Relaxed crystal structures

Na2Ca(PO4)F (P21/c), relaxed in r2SCAN:
{"group": "P2_1/c", "cell": {"a": 13.29, "b": 7.08, "c": 10.572, "beta": 113.49}, "sites": [["Na", "4e", 0.0892, 0.2269, 0.1774], ["Na", "4e", 0.1703, 0.02, 0.9328], ["Na", "4e", 0.3346, 0.0267, 0.7871], ["Na", "4e", 0.4081, 0.2421, 0.086], ["Ca", "4e", 0.1685, 0.0128, 0.4709], ["Ca", "4e", 0.328, 0.0058, 0.281], ["P", "4e", 0.0863, 0.7418, 0.1445], ["P", "4e", 0.4159, 0.7452, 0.0588], ["O", "4e", 0.0319, 0.2335, 0.3639], ["O", "4e", 0.0853, 0.7228, 0.4992], ["O", "4e", 0.145, 0.5502, 0.1931], ["O", "4e", 0.1499, 0.5989, 0.7453], ["O", "4e", 0.353, 0.5641, 0.0659], ["O", "4e", 0.3575, 0.5797, 0.5839], ["O", "4e", 0.4164, 0.7562, 0.9123], ["O", "4e", 0.4649, 0.2338, 0.3336], ["F", "4e", 0.2377, 0.2309, 0.117], ["F", "4e", 0.2573, 0.2305, 0.3778]]}

Ca5(PO4)3F (P63/m), relaxed in r2SCAN:
{"group": "P6_3/m", "cell": {"a": 9.364, "c": 6.87}, "sites": [["Ca", "4f", "2/3", "1/3", 0.0009], ["Ca", "6h", 0.9947, 0.2424, 0.25], ["P", "6h", 0.3685, 0.3985, 0.25], ["O", "6h", 0.4848, 0.3271, 0.25], ["O", "6h", 0.4667, 0.5892, 0.25], ["O", "12i", 0.2559, 0.3414, 0.0696], ["F", "2a", 0, 0, 0.25]]}

NaF2 (I4/mmm), relaxed in r2SCAN:
{"group": "I4/mmm", "cell": {"a": 3.119, "c": 7.503}, "sites": [["Na", "2a", 0, 0, 0], ["F", "4e", 0, 0, 0.3716]]}

NaF3 (P-3c1), relaxed in r2SCAN:
{"group": "P-3c1", "cell": {"a": 6.587, "c": 7.468}, "sites": [["Na", "2b", 0, 0, 0], ["Na", "4d", "1/3", "2/3", 0.1419], ["F", "6f", 0.2757, 0, 0.25], ["F", "12g", 0.1546, 0.7625, 0.3911]]}

NaF3 (P-3), relaxed in r2SCAN:
{"group": "P-3", "cell": {"a": 6.054, "c": 9.379}, "sites": [["Na", "1a", 0, 0, 0], ["Na", "1b", 0, 0, 0.5], ["Na", "2d", "1/3", "2/3", 0.2279], ["Na", "2d", "1/3", "2/3", 0.5662], ["F", "6g", 0.3312, 0.1531, 0.2395], ["F", "6g", 0.3143, 0.9472, 0.3876], ["F", "6g", 0.3487, 0.3337, 0.1089]]}

CaF2 (Pnma), relaxed in r2SCAN:
{"group": "Pnma", "cell": {"a": 5.928, "b": 3.564, "c": 6.971}, "sites": [["Ca", "4c", 0.2492, 0.25, 0.111], ["F", "4c", 0.8573, 0.25, 0.0739], ["F", "4c", 0.4789, 0.25, 0.8355]]}
